Relaxed structures: amorphous SiO2/HfO2 with an oxide layer of 75% Al and 25% Th

Each slab has the added oxide between SiO2 below and HfO2 above. Learned potentials melted, quenched and relaxed it. DFT then relaxed only its middle, for up to 12 steps.

A slab (Al6Hf24O109Si24Th2), relaxed in r2SCAN:
165
Lattice="10.5 0 0 0 10.5 0 0 0 28" pbc="T T F"
O 5.556 5.339 5.013
O 2.915 6.08 5.04
O 4.749 7.971 5.134
O 3.831 10.454 5.053
O 6.627 9.704 5.157
O 1.243 9.675 5.288
Si 4.431 6.442 5.519
O 7.293 3.114 5.566
O 9.223 9.119 5.556
Si 5.069 9.499 5.593
O 1.045 4.351 5.674
O 0.517 7.113 5.673
Si 2.395 0.167 5.851
O 1.891 1.73 5.906
Si 1.555 5.878 5.93
O 9.864 2.401 5.977
Si 6.113 4.17 6.012
Si 0.204 8.68 6.064
Si 7.862 9.688 6.234
Si 0.844 2.901 6.411
Si 8.362 2.306 6.543
O 4.822 3.277 6.484
O 8.015 0.734 6.722
O 4.457 6.346 7.133
O 5.171 9.845 7.192
O 2.683 10.059 7.338
O 6.718 4.893 7.351
O 7.599 8.615 7.449
O 1.917 5.953 7.511
O 0.293 8.938 7.671
O 8.348 3.036 8.014
O 0.941 3.118 8.024
Si 4.509 2.993 8.064
Si 3.371 5.82 8.196
Si 4.021 10.445 8.173
O 3.85 1.557 8.263
Si 7.117 3.914 8.594
O 3.652 4.265 8.613
O 5.895 2.927 8.889
Si 7.649 9.027 9.064
Si 0.078 8.689 9.254
O 3.708 6.656 9.525
O 9.149 9.451 9.534
O 6.647 10.271 9.493
Si 0.492 3.164 9.578
O 10.318 7.125 9.561
O 4.139 9.858 9.747
O 7.442 4.866 9.808
O 7.23 7.629 9.752
O 0.202 4.676 10.015
O 1.385 9.156 10.059
O 1.662 2.262 10.418
O 9.828 2.302 10.393
Si 5.515 0.164 10.635
Si 7.319 6.27 10.602
Si 10.271 6.064 10.783
Al 2.852 9.103 10.944
O 4.88 1.586 10.988
Si 4.224 6.342 11.045
O 5.832 6.24 11.306
O 8.735 6.179 11.418
Si 0.391 1.757 11.537
O 3.507 5.034 11.666
O 3.492 7.618 11.785
O 0.852 6.297 11.923
O 10.485 0.282 12.034
O 5.948 9.908 11.969
O 2.96 10.251 12.257
Th 3.241 2.776 12.383
O 1.017 2.554 12.777
O 8.185 0.816 13.186
O 9.038 8.802 13.207
Hf 2.291 6.197 13.307
Si 9.5 10.357 13.273
Hf 6.363 0.316 13.725
O 4.951 2 13.749
Si 3.067 9.806 13.819
O 2.988 4.314 14.119
O 2.211 8.462 14.175
O 4.652 9.451 14.223
O 2.558 0.578 14.659
O 0.978 6.325 14.723
O 3.872 6.53 14.7
O 5.948 4.239 14.846
O 10.211 10.412 14.755
Si 5.386 2.761 15.143
O 6.479 7.174 15.069
Al 4.883 7.915 15.122
Th 8.726 8.003 15.228
O 7.164 9.755 15.248
O 6.484 1.64 15.513
Al 1.138 0.425 15.672
Al 3.806 4.954 15.698
Al 6.556 5.575 15.836
Hf 1.863 7.482 16.078
O 4.138 3.036 16.221
O 8.208 5.735 16.42
O 3.821 8.319 16.493
O 10.432 7.791 16.637
O 0.909 1.813 16.665
O 5.2 5.523 16.934
O 2.594 5.613 16.863
O 1.541 9.67 16.909
Hf 7.14 0.38 17.017
O 8.539 9.29 17.424
O 8.572 1.832 17.526
O 5.837 9.378 17.849
O 5.814 1.855 17.951
O 0.154 5.412 18.024
Hf 3.856 2.37 18.201
Hf 0.236 8.928 18.329
Hf 3.858 8.909 18.332
Hf 0.123 2.16 18.352
Hf 8.668 5.585 18.356
O 1.919 7.694 18.496
O 1.939 3.297 18.654
O 6.985 4.362 18.676
Hf 1.892 5.389 18.698
Al 5.592 5.613 18.732
O 6.981 6.851 18.695
O 3.74 0.413 18.975
Hf 7.416 8.782 19.046
O 10.321 0.311 19.085
Hf 7.416 2.425 19.071
O 4.389 4.072 19.133
O 9.336 3.635 19.191
O 4.446 7.151 19.177
O 9.388 7.508 19.188
O 7.453 0.326 19.275
O 0.56 2.077 20.767
O 5.81 2.077 20.765
O 0.561 5.577 20.769
O 5.811 5.579 20.767
O 0.564 9.072 20.772
O 5.812 9.075 20.768
O 3.283 2.085 20.961
O 8.533 2.076 20.959
O 3.282 5.588 20.963
O 8.534 5.58 20.963
O 3.283 9.083 20.963
O 8.535 9.077 20.962
Hf 4.398 0.333 21.249
Hf 9.649 0.328 21.25
Hf 4.398 3.836 21.249
Hf 9.648 3.829 21.25
Hf 4.401 7.334 21.251
Hf 9.652 7.329 21.255
Hf 7.061 2.076 22.35
Hf 1.813 2.083 22.351
Hf 1.813 5.584 22.355
Hf 7.063 5.578 22.352
Hf 1.816 9.081 22.356
Hf 7.064 9.077 22.352
O 0.517 0.333 22.725
O 5.766 0.331 22.724
O 0.517 3.834 22.725
O 5.767 3.832 22.723
O 0.522 7.328 22.73
O 5.771 7.329 22.725
O 2.959 0.335 22.774
O 8.208 0.327 22.774
O 2.959 3.835 22.775
O 8.208 3.826 22.773
O 2.965 7.336 22.782
O 8.213 7.329 22.78

A slab (Al6Hf24O109Si24Th2), relaxed in r2SCAN:
165
Lattice="10.5 0 0 0 10.5 0 0 0 29" pbc="T T F"
O 7.792 6.409 5.39
O 9.318 0.576 5.503
O 6.5 4.325 5.543
O 5.131 6.697 5.498
O 0.735 9.336 5.527
O 4.4 3.028 5.58
O 9.634 3.344 5.674
O 7.236 1.981 5.828
O 1.735 3.892 5.765
O 2.828 7.731 5.787
O 10.344 5.91 5.881
Si 6.416 5.857 5.964
Si 5.953 2.95 6.145
O 9.013 8.357 6.143
Si 8.843 1.992 6.163
Si 9.833 9.723 6.24
Si 0.259 4.372 6.284
Si 9.035 6.769 6.345
Si 2.049 9.017 6.385
Si 3.193 3.701 6.493
O 2.794 10.474 6.492
Si 3.943 6.858 6.6
O 3.531 5.275 6.974
O 3.059 2.506 7.615
O 6.294 5.914 7.594
O 9.304 1.963 7.732
O 5.747 2.725 7.734
Si 2.815 0.906 7.845
O 4.352 7.884 7.837
O 9.842 10.011 7.84
O 0.318 4.396 7.911
O 8.743 6.346 7.918
O 1.593 8.544 7.867
O 1.346 0.961 8.536
Si 10.226 0.905 8.566
O 3.918 0.04 8.73
Si 7.461 5.685 8.696
O 7.516 4.09 9.013
Si 4.31 8.972 9.05
Si 6.391 2.95 9.19
O 1.535 6.318 9.224
Si 0.69 4.949 9.378
Si 1.685 7.924 9.362
O 7.056 1.59 9.709
O 5.729 8.975 9.792
O 7.166 6.467 10.049
O 3.126 8.363 9.971
O 9.667 0.958 10.07
O 1.661 3.827 10.054
O 5.276 3.545 10.216
O 10.005 5.141 10.508
O 0.615 8.423 10.465
Si 8.19 1.057 10.755
O 7.707 10.071 11.186
Si 6.266 9.335 11.29
Si 2.111 3.827 11.594
Si 6.987 6.433 11.639
Si 5.04 4.029 11.746
O 3.518 4.759 11.769
O 8.277 2.071 11.974
O 5.874 5.361 12.135
Si 9.965 5.423 12.147
O 6.586 7.926 12.076
Si 0.782 8.161 12.076
O 5.167 10.175 12.072
O 2.268 2.4 12.215
O 1.303 5.025 12.421
O 8.266 5.799 12.385
O 2.271 7.665 12.457
O 10.292 6.974 12.553
O 5.067 2.853 12.781
O 0.294 9.496 12.817
Al 2.766 6.091 12.919
Th 3.766 0.958 13.217
O 9.693 4.16 13.221
Al 9.214 2.456 13.34
O 10.322 1.334 13.923
Si 0.508 10.413 14.147
O 2.066 0.07 14.444
O 3.696 6.118 14.375
O 6.778 6.996 14.724
O 8.142 2.678 14.786
Th 7.984 4.979 14.816
O 4.635 8.937 15.038
O 4.742 1.294 15.119
O 7.429 10.36 15.185
O 10.124 9.666 15.344
Hf 8.116 8.437 15.367
O 9.256 6.754 15.477
Hf 4.91 7.107 15.525
Al 8.036 1.358 15.903
Hf 5.449 10.386 16.156
O 6.331 4.618 16.36
O 9.817 4.615 16.48
O 6.644 8.478 16.875
O 9.463 1.288 16.998
Al 10.028 10.043 17.138
O 6.793 1.34 17.216
O 9.099 8.489 17.17
Hf 9.993 6.536 17.434
O 4.198 7.148 17.483
O 1.232 7.285 17.566
O 4.252 9.87 17.735
O 4.398 2.053 17.841
Hf 9.976 3.286 17.894
Hf 6.032 3.453 17.936
O 1.098 10.053 17.913
O 1.43 2.618 17.978
Hf 2.689 8.578 18.237
O 8.028 3.117 18.328
Al 3.081 3.073 18.381
O 4.074 4.479 18.525
Hf 7.528 8.641 18.677
O 9.011 10.073 18.916
O 9.768 4.912 19.07
O 8.774 7.077 19.118
Hf 7.932 1.239 19.221
O 6.548 5.056 19.223
Hf 4.707 6.261 19.272
Hf 4.607 0.629 19.359
Hf 1.254 0.935 19.38
O 6.446 10.226 19.39
Al 8.191 5.51 19.732
O 2.797 10.103 19.733
O 9.923 1.983 19.76
O 6.144 2.195 19.832
O 3.067 7.403 19.799
O 6.204 7.554 19.812
O 2.895 2.135 19.88
O 1.07 0.916 21.468
O 4.567 0.917 21.468
O 8.068 0.917 21.469
O 1.07 6.167 21.459
O 4.57 6.168 21.459
O 8.071 6.168 21.461
O 1.07 3.443 21.657
O 4.567 3.443 21.655
O 8.069 3.444 21.657
O 1.069 8.694 21.657
O 4.575 8.696 21.656
O 8.073 8.697 21.654
Hf 2.818 2.325 21.95
Hf 6.317 2.328 21.947
Hf 9.818 2.328 21.948
Hf 2.822 7.58 21.94
Hf 6.323 7.58 21.941
Hf 9.82 7.579 21.943
Hf 1.071 4.915 23.045
Hf 4.569 4.916 23.043
Hf 8.07 4.916 23.045
Hf 1.07 10.163 23.051
Hf 4.572 10.163 23.05
Hf 8.072 10.164 23.051
O 2.817 0.956 23.425
O 6.315 0.96 23.423
O 9.822 0.958 23.423
O 2.818 6.208 23.412
O 6.32 6.211 23.415
O 9.822 6.209 23.417
O 2.82 3.766 23.474
O 6.317 3.77 23.469
O 9.819 3.768 23.472
O 2.823 9.014 23.47
O 6.325 9.017 23.472
O 9.818 9.015 23.475

A slab (Al6Hf24O109Si24Th2), relaxed in r2SCAN:
165
Lattice="10.5 0 0 0 10.5 0 0 0 29" pbc="T T F"
O 3.676 7.601 5.34
O 3.082 10.198 5.474
O 2.122 2.226 5.637
O 2.661 4.949 5.631
O 5.307 5.463 5.555
O 0.123 4.007 5.832
O 5.762 9.239 5.847
Si 3.829 6.07 5.937
Si 4.127 9.036 6.019
O 0.396 0.261 6.065
O 7.866 4.524 6.089
O 7.292 7.121 6.08
O 8.358 9.813 6.144
Si 1.979 0.696 6.213
O 8.884 2.026 6.19
Si 1.704 3.715 6.193
Si 6.698 5.622 6.436
Si 9.169 3.607 6.514
Si 7.172 8.71 6.513
Si 9.377 0.523 6.642
O 3.804 6.419 7.52
O 4.008 9.13 7.636
O 2.336 0.606 7.807
O 1.901 3.538 7.796
O 6.119 5.39 7.988
O 9.402 3.874 8.099
O 7.287 8.563 8.147
O 9.405 0.626 8.269
O 8.967 6.445 8.383
Si 3.455 10.267 8.631
Si 4.685 5.792 8.711
Si 9.754 5.168 9.004
O 0.86 5.498 9.056
Si 1.59 6.974 9.087
Si 8.414 7.812 9.057
O 4.608 0.813 9.154
O 9.675 8.787 9.341
O 4.862 7.173 9.577
O 4.135 4.68 9.705
Si 9.208 10.338 9.724
O 3.105 9.343 9.941
O 7.694 10.215 10.252
O 9.121 5.059 10.495
O 2.49 6.968 10.529
O 7.725 7.353 10.453
Si 3.869 8.015 10.516
Si 4.76 1.427 10.642
O 5.618 2.786 10.63
O 6.417 5.173 10.937
O 10.142 0.281 10.996
O 3.225 1.786 11.049
Si 5.106 4.256 10.979
Si 7.841 5.877 11.172
Al 6.554 9.66 11.46
O 5.448 0.448 11.675
O 4.881 8.434 11.728
O 4.194 4.472 12.305
Si 2.6 1.712 12.525
Si 0.082 0.232 12.576
O 1.703 0.371 12.663
O 1.507 2.946 12.653
O 8.114 6.062 12.694
Th 1.926 5.564 12.789
O 7.301 9.245 12.925
O 3.09 7.225 13.232
O 9.944 1.53 13.363
O 10.239 9.365 13.37
O 10.237 4.331 13.465
Al 4.395 8.322 13.511
O 3.676 2.035 13.647
Si 0.282 2.856 13.801
O 0.158 6.763 13.825
O 6.017 2.902 13.882
Al 4.415 3.722 13.988
Al 9.165 5.674 13.988
O 5.933 7.511 14.285
O 4.341 9.798 14.332
Si 7.25 8.611 14.38
O 2.815 4.563 14.529
Si 10.206 8.201 14.51
O 8.608 7.756 14.718
O 5.438 4.986 15.007
Al 6.913 3.857 15.059
Th 5.456 0.935 15.166
O 8.269 4.87 15.19
O 0.85 2.757 15.322
O 6.993 9.678 15.527
Si 5.488 6.502 15.591
Al 2.342 3.526 15.873
O 0.41 8.404 15.898
O 7.166 2.468 16.096
O 3.897 2.719 16.057
O 4.105 7.132 16.064
O 6.591 6.585 16.73
O 5.378 1.053 17.572
O 2.029 4.009 17.564
O 9.249 1.399 17.783
O 2.001 6.705 17.764
O 9.236 6.701 17.762
O 9.084 9.198 17.804
O 2.181 9.254 17.789
O 2.14 1.514 17.884
O 9.202 3.888 17.895
Hf 3.693 7.919 17.896
Hf 0.379 7.957 17.92
O 5.602 8.811 17.911
Hf 7.55 2.612 18.045
O 5.701 3.755 17.955
Hf 7.507 7.899 17.987
Hf 3.989 2.492 18.137
Hf 0.376 2.545 18.184
O 4.076 6.331 19.133
Hf 2.12 5.294 19.236
Hf 2.151 0.032 19.345
Hf 9.123 0.01 19.314
Hf 9.164 5.327 19.294
Hf 5.611 10.34 19.28
O 7.304 1.092 19.391
Hf 5.695 5.122 19.385
O 7.285 6.396 19.366
O 3.953 1.095 19.642
O 0.409 6.372 19.601
O 0.377 1.15 19.66
O 0.388 9.121 19.71
O 0.497 3.855 19.752
O 3.814 3.86 19.75
O 7.453 3.876 19.81
O 3.838 9.07 19.77
O 7.409 9.091 19.769
O 2.148 4.999 21.436
O 5.651 5.002 21.438
O 9.139 5 21.44
O 2.146 10.248 21.432
O 9.137 10.25 21.429
O 5.646 10.25 21.427
O 2.151 2.47 21.625
O 5.647 2.473 21.63
O 9.146 2.474 21.628
O 2.149 7.72 21.628
O 5.652 7.72 21.631
O 9.148 7.72 21.628
Hf 0.399 3.587 21.917
Hf 3.899 3.587 21.919
Hf 7.397 3.59 21.922
Hf 0.398 8.835 21.913
Hf 3.901 8.834 21.912
Hf 7.399 8.836 21.912
Hf 2.148 0.998 23.015
Hf 5.647 0.996 23.015
Hf 9.145 0.999 23.014
Hf 2.15 6.25 23.02
Hf 5.651 6.249 23.025
Hf 9.148 6.25 23.024
O 0.399 2.143 23.437
O 3.896 2.142 23.444
O 7.397 2.145 23.444
O 0.4 4.953 23.392
O 3.899 4.952 23.394
O 7.396 4.953 23.402
O 0.399 7.396 23.442
O 3.9 7.395 23.442
O 7.402 7.398 23.447
O 0.391 10.203 23.385
O 3.901 10.2 23.385
O 7.394 10.203 23.386

A slab (Al6Hf24O109Si24Th2), relaxed in r2SCAN:
165
Lattice="10.5 0 0 0 10.5 0 0 0 29" pbc="T T F"
O 2.317 4.683 5.27
O 10.159 4.002 5.433
O 4.77 3.497 5.464
O 4.715 6.122 5.541
O 7.372 3.883 5.823
Si 3.841 4.795 5.863
O 1.594 2.268 6.044
Si 1.159 3.825 6.059
O 6.919 7.622 6.075
O 6.469 1.469 6.296
Si 6.066 3.047 6.347
O 2.811 0.039 6.417
Si 8.874 3.632 6.384
O 8.157 9.908 6.417
Si 5.41 7.195 6.551
O 4.389 8.449 6.619
O 8.982 2.022 6.678
O 9.612 7.793 6.831
Si 7.846 0.887 6.974
Si 8.081 8.376 6.958
Si 2.26 1.358 7.193
Si 3.17 9.232 7.31
O 3.602 4.779 7.462
O 1.856 8.238 7.477
O 1.033 4.197 7.646
O 8.996 4.578 7.707
O 5.712 3.369 7.919
O 3.384 2.216 8.005
Si 0.318 7.854 7.952
O 5.585 6.609 8.066
O 1.217 0.791 8.296
Si 4.162 3.597 8.404
O 7.567 8.204 8.518
O 7.768 0.681 8.559
Si 10.361 4.846 8.56
O 0.245 6.421 8.726
O 3.718 9.927 8.686
O 10.392 9.069 8.928
Si 6.423 7.358 9.273
Si 0.337 0.084 9.44
O 5.709 0.318 9.884
O 9.818 1.33 9.917
O 0.009 3.981 9.929
O 5.237 8.215 9.94
O 3.957 3.965 9.954
Si 4.622 9.684 9.953
Si 7.298 0.368 10.093
O 7.309 6.89 10.578
O 7.931 9.522 10.741
Si 10.056 2.702 10.833
O 1.094 10.26 10.834
O 7.36 1.447 11.276
O 3.767 9.847 11.278
O 6.042 3.758 11.427
Si 4.547 4.387 11.407
O 8.793 3.387 11.602
O 4.567 5.964 11.648
Si 7.672 8.165 11.63
O 0.653 2.125 11.929
Si 7.29 2.881 11.983
Si 0.877 0.521 12.253
O 6.335 8.331 12.508
O 3.502 3.773 12.567
O 8.93 7.889 12.607
Al 5.185 7.104 12.79
Si 3.626 9.823 12.838
O 2.228 0.129 13.127
O 10.187 10.42 13.133
O 3.667 8.158 13.222
O 7.053 2.885 13.573
O 4.699 0.076 13.728
Al 9.933 8.791 13.669
Si 2.973 3.821 14.081
O 1.049 8.142 14.053
O 5.559 6.178 14.204
Al 2.499 7.244 14.179
O 2.861 5.475 14.568
O 1.551 3.268 14.663
O 3.941 2.796 14.975
O 7.897 0.813 15.059
Al 4.252 1.002 15.078
O 9.771 9.037 15.525
Th 7.028 2.744 15.667
Si 6.103 6.108 15.699
O 2.708 0.384 15.759
O 7.261 5.011 15.944
O 2.718 7.663 15.909
Hf 1.32 9.391 15.969
Hf 1.838 2.205 16.341
O 6.165 7.597 16.345
O 5.42 1.044 16.361
Al 3.163 5.989 16.351
Hf 8.437 10.243 16.489
O 0.319 0.808 16.57
O 4.82 5.38 16.597
O 8.294 1.627 17.501
O 2.233 5.23 17.545
O 3.339 2.227 17.755
O 1.479 9.17 17.944
O 6.975 9.669 17.884
O 0.956 2.848 18.051
O 5.982 2.986 18.185
Hf 4.971 1.064 18.342
Hf 5.622 8.058 18.255
O 9.572 9.847 18.35
Hf 10.062 1.494 18.525
O 6.779 6.288 18.523
O 0.144 6.636 18.545
O 4.208 9.626 18.481
Hf 5.253 4.919 18.665
O 4.075 6.785 18.81
Al 0.079 8.384 18.917
O 9.053 3.633 19.101
Hf 2.093 6.046 19.337
Hf 2.403 2.817 19.58
Th 8.73 5.856 19.602
Hf 7.466 2.621 19.664
O 3.658 4.373 19.728
Hf 7.922 9.74 19.749
Hf 2.56 9.906 19.664
O 1.116 0.913 19.932
O 6.312 0.894 19.983
O 3.627 1.146 19.95
O 9.127 8.087 19.995
O 8.845 1.09 20.096
O 1.447 8.117 20.146
O 6.373 8.344 20.117
O 6.566 4.418 20.201
O 1.104 4.495 20.173
O 2.366 2.755 21.783
O 7.617 2.752 21.787
O 2.362 6.262 21.781
O 7.614 6.251 21.785
O 7.62 9.746 21.787
O 2.368 9.753 21.779
O 5.093 2.753 21.981
O 10.341 2.755 21.975
O 5.089 6.253 21.978
O 10.338 6.256 21.975
O 5.094 9.753 21.98
O 10.343 9.754 21.974
Hf 0.959 1.004 22.264
Hf 6.209 1.002 22.273
Hf 0.955 4.507 22.266
Hf 6.206 4.505 22.271
Hf 0.958 8.005 22.263
Hf 6.207 8.003 22.271
Hf 3.622 2.752 23.367
Hf 8.873 2.752 23.368
Hf 3.619 6.255 23.366
Hf 8.871 6.253 23.367
Hf 3.621 9.752 23.365
Hf 8.876 9.75 23.367
O 2.33 1.006 23.736
O 7.582 1.005 23.742
O 2.326 4.509 23.737
O 7.58 4.505 23.741
O 2.329 8.009 23.737
O 7.58 8.002 23.744
O 4.77 1.002 23.793
O 10.023 1.002 23.788
O 4.767 4.504 23.794
O 10.02 4.504 23.79
O 4.769 8.001 23.793
O 10.022 8.004 23.79

A slab (Al6Hf24O109Si24Th2), relaxed in r2SCAN:
165
Lattice="10.5 0 0 0 10.5 0 0 0 29" pbc="T T F"
O 1.498 8.148 5.297
O 4.139 8.991 5.426
O 9.318 9.075 5.398
O 3.448 6.298 5.716
O 6.758 9.815 5.666
Si 2.994 7.885 5.899
Si 0.307 8.926 6.088
O 0.81 10.486 6.191
Si 8.231 9.89 6.324
Si 5.265 9.789 6.352
O 5.073 0.924 6.527
O 8.931 0.849 6.716
O 4.364 3.748 6.757
O 0.397 2.699 6.969
Si 3.603 5.219 6.977
Si 0.012 1.104 7.079
Si 4.455 2.186 7.364
O 2.082 4.79 7.408
O 2.825 8.132 7.507
O 10.45 8.149 7.506
O 2.952 1.601 7.562
O 5.263 8.869 7.73
O 8.076 9.159 7.758
Si 1.056 3.74 8.077
O 4.382 6.175 8.085
O 8.307 6.559 8.177
Si 9.045 8.014 8.335
Si 4.171 7.804 8.366
O 0.596 0.721 8.577
O 5.297 2.321 8.763
Si 2.056 1.378 8.895
O 6.665 4.502 8.878
O 10.365 4.466 8.884
O 1.827 2.932 9.262
Si 7.612 5.696 9.354
Si 5.796 3.458 9.783
O 2.875 0.425 9.893
O 9.2 8.273 9.933
O 3.793 8.394 9.871
O 6.613 6.701 10.102
Si 10.418 4.608 10.516
O 4.454 3.949 10.576
O 8.645 4.962 10.584
Si 3.363 9.691 10.825
O 6.872 3.08 10.932
O 10.312 3.088 11.093
O 1.036 5.474 11.188
Si 8.867 8.249 11.518
O 2.381 2.534 11.706
Si 6.356 6.871 11.71
O 2.104 9.272 11.828
O 4.584 10.14 11.774
Si 3.801 3.253 11.912
Si 7.662 4.112 11.912
O 4.835 7.059 12.047
O 7.315 8.17 11.977
O 0.514 0.801 12.069
Si 0.849 2.381 12.124
O 9.544 6.883 12.094
O 9.587 9.496 12.288
O 6.856 5.442 12.365
O 4.801 2.14 12.463
O 6.866 0.607 12.846
Si 0.759 9.763 12.811
Si 5.251 0.632 12.912
O 3.512 4.386 13.02
Th 2.868 6.832 12.957
O 8.305 3.301 13.094
O 0.78 8.162 13.459
O 0.422 2.881 13.58
Si 10.084 7.046 13.606
Th 8.786 1.045 13.72
O 4.748 0.371 14.418
O 0.472 5.942 14.404
O 8.718 7.368 14.401
O 3.626 8.198 14.367
O 0.669 10.44 14.35
Al 3.538 4.125 14.782
O 3.599 5.804 15.027
O 8.344 9.906 15.088
Al 0.353 3.45 15.205
O 4.615 2.992 15.445
O 2.029 3.69 15.613
Si 8.25 8.384 15.604
Al 4.231 1.322 15.751
Al 3.684 7.293 15.844
O 10.114 1.9 15.905
Al 0.907 0.555 16.006
O 2.517 1.25 16.245
O 6.834 7.937 16.249
O 9.93 4.496 16.328
O 1.997 7.681 16.405
Hf 0.433 6.392 16.459
O 9.547 8.019 16.597
O 4.723 1.557 17.498
O 4.289 7.117 17.52
Hf 2.649 3.039 17.561
O 1.575 5.187 17.643
O 0.826 10.166 17.617
O 7.697 1.889 17.654
Hf 9.32 3.097 17.795
O 7.612 4.399 17.837
O 4.318 4.223 17.89
O 7.905 9.657 17.942
O 4.303 9.496 17.962
O 0.786 2.587 18.134
Hf 6.194 8.339 18.137
Hf 6.036 3.051 18.153
Hf 2.507 8.448 18.259
Al 9.429 8.588 18.357
O 0.417 7.429 18.524
O 8.223 7.346 18.772
O 2.75 1.699 19.229
Hf 4.37 0.483 19.329
Hf 7.823 0.552 19.341
Hf 4.251 5.692 19.278
Hf 0.836 0.805 19.357
Hf 7.681 5.627 19.421
O 5.934 6.817 19.439
O 9.471 1.76 19.489
Hf 1.021 5.71 19.469
O 6.055 1.698 19.649
O 9.63 4.682 19.598
O 2.7 7.007 19.619
O 5.996 4.347 19.847
O 6.11 9.644 19.824
O 9.678 9.689 19.799
O 2.454 9.767 19.83
O 2.585 4.431 19.889
O 0.83 0.344 21.501
O 4.315 0.337 21.495
O 7.835 0.339 21.5
O 0.831 5.593 21.496
O 4.331 5.59 21.499
O 7.813 5.592 21.501
O 0.825 3.071 21.698
O 4.324 3.06 21.682
O 7.82 3.066 21.688
O 0.83 8.316 21.688
O 4.328 8.313 21.69
O 7.831 8.316 21.698
Hf 2.578 4.184 21.979
Hf 6.07 4.186 21.983
Hf 9.572 4.181 21.981
Hf 2.579 9.434 21.981
Hf 6.078 9.428 21.98
Hf 9.582 9.435 21.987
Hf 0.826 1.598 23.085
Hf 4.322 1.597 23.077
Hf 7.823 1.6 23.079
Hf 0.83 6.85 23.079
Hf 4.327 6.846 23.083
Hf 7.826 6.846 23.085
O 6.072 0.306 23.443
O 9.575 5.556 23.447
O 2.574 0.306 23.457
O 9.58 0.307 23.458
O 2.579 2.748 23.508
O 6.07 2.746 23.508
O 9.568 2.747 23.507
O 2.579 5.556 23.451
O 6.072 5.554 23.461
O 2.577 7.998 23.509
O 6.077 7.996 23.51
O 9.582 7.996 23.51

A slab (Al6Hf24O109Si24Th2), relaxed in r2SCAN:
165
Lattice="10.5 0 0 0 10.5 0 0 0 29" pbc="T T F"
O 9.98 6.447 5.249
O 8.835 9.25 5.27
O 1.002 4.284 5.595
O 8.344 1.584 5.676
Si 9.176 7.733 5.887
O 3.7 4.014 6.013
O 8.813 4.104 5.99
O 5.351 8.254 6.043
O 4.013 0.08 6.051
O 2.123 1.965 6.116
Si 10.143 5.045 6.089
O 7.734 7.048 6.08
Si 8.335 0.041 6.199
O 6.27 3.27 6.261
Si 2.203 3.553 6.421
Si 7.845 2.907 6.512
O 1.362 9.98 6.474
O 6.756 10.362 6.538
O 5.545 5.747 6.631
Si 2.582 0.539 6.703
Si 5.262 9.753 6.667
Si 5.084 4.227 6.829
Si 6.294 7.138 6.761
O 10.095 8.07 7.184
O 9.394 0.018 7.454
Si 0.196 9.522 7.54
O 10.331 5.324 7.692
O 1.98 3.914 8.009
O 7.871 2.614 8.127
O 2.798 0.661 8.302
O 6.611 7.559 8.308
O 4.989 9.603 8.254
O 4.756 4.007 8.398
Si 0.583 4.335 8.738
O 10.26 2.956 8.911
O 0.914 9.46 8.988
Si 5.939 8.691 9.274
Si 8.831 2.499 9.421
Si 2.176 10.339 9.543
Si 5.054 4.662 9.828
O 6.543 5.342 9.846
O 7.098 9.59 9.891
O 0.753 5.108 10.146
O 3.96 5.823 10.129
O 8.964 1.106 10.159
O 2.804 9.054 10.321
O 8.36 3.569 10.524
O 8.866 6.213 10.558
O 5.204 8.036 10.56
O 2.008 0.939 10.713
Si 7.795 5.032 10.812
Al 8.181 10.341 10.898
O 5.146 3.724 11.173
Si 10.396 6.06 11.152
O 0.608 7.524 11.221
Si 4.355 6.89 11.31
Si 1.947 8.375 11.547
O 3.062 7.385 12.149
Si 2.214 0.611 12.299
O 7.306 4.808 12.418
Si 5.63 4.517 12.543
O 5.142 6.06 12.45
O 1.528 9.606 12.531
O 10.116 5.43 12.593
O 8.406 10.065 12.553
O 3.799 0.345 12.677
O 1.541 1.779 13.123
O 6.449 8.424 13.484
Si 7.339 9.751 13.714
O 6.244 0.485 13.801
O 5.106 3.779 13.829
Si 4.675 0.183 14.046
Hf 8.973 4.989 14.196
Al 0.814 1.967 14.682
O 10.237 3.397 14.735
O 4.398 9.292 14.907
O 7.987 6.673 15.04
O 3.923 1.169 15.122
O 7.602 3.911 15.21
O 8.008 9.389 15.175
O 0.884 0.276 15.254
O 10.358 5.932 15.335
Hf 6.377 7.749 15.386
O 2.467 5.321 15.689
O 1.909 8.135 15.669
Th 4.096 3.473 15.786
Th 9.964 8.13 15.782
Hf 2.596 10.044 15.807
O 1.902 2.78 15.86
O 4.888 6.49 15.883
Al 3.119 6.879 16.123
O 8.504 1.595 16.324
Hf 0.781 4.411 16.348
Si 8.043 3.119 16.529
O 9.331 3.915 17.308
O 6.485 8.038 17.515
O 10.021 9.534 17.526
O 6.736 3.031 17.553
O 3.964 4.716 17.676
O 2.686 10.307 17.727
O 3.963 2.111 17.813
O 9.922 6.97 17.79
O 3.468 7.516 17.764
O 6.718 0.279 18.144
Hf 8.766 0.657 18.079
O 0.106 1.59 18.166
O 7.077 5.546 18.168
Hf 5.202 6.292 18.203
O 1.317 4.296 18.353
Al 5.188 1.034 18.575
Al 8.676 6.055 18.645
Al 1.562 0.808 18.712
Hf 10.339 3.312 19.299
Hf 3.563 3.51 19.266
Hf 10.267 8.484 19.349
Hf 6.666 9.022 19.329
Hf 6.948 3.8 19.436
Hf 3.097 8.735 19.357
O 4.768 10.02 19.418
O 8.52 2.137 19.639
O 8.585 9.787 19.595
O 8.86 4.68 19.729
O 5.164 4.793 19.743
O 1.344 9.89 19.692
O 1.859 2.186 19.817
O 8.508 7.343 19.847
O 1.555 7.411 19.835
O 5.128 7.52 19.818
O 5.268 2.253 19.858
O 3.359 3.324 21.474
O 6.864 3.329 21.476
O 10.361 3.325 21.471
O 3.375 8.578 21.481
O 6.87 8.579 21.486
O 10.366 8.575 21.483
O 3.366 0.802 21.671
O 6.866 0.805 21.678
O 10.366 0.801 21.665
O 3.366 6.054 21.669
O 6.865 6.055 21.676
O 10.366 6.054 21.669
Hf 1.615 1.919 21.956
Hf 5.115 1.92 21.962
Hf 8.617 1.92 21.959
Hf 1.616 7.17 21.964
Hf 5.117 7.171 21.968
Hf 8.617 7.174 21.969
Hf 3.362 4.584 23.055
Hf 6.864 4.585 23.06
Hf 10.363 4.583 23.054
Hf 3.367 9.836 23.063
Hf 6.867 9.837 23.067
Hf 10.368 9.838 23.061
O 1.612 3.295 23.424
O 5.113 3.294 23.429
O 8.615 3.296 23.428
O 1.619 8.546 23.433
O 5.118 8.547 23.438
O 8.618 8.547 23.441
O 1.614 0.488 23.487
O 5.114 0.487 23.491
O 8.621 0.488 23.488
O 1.615 5.734 23.485
O 5.111 5.734 23.491
O 8.617 5.735 23.489
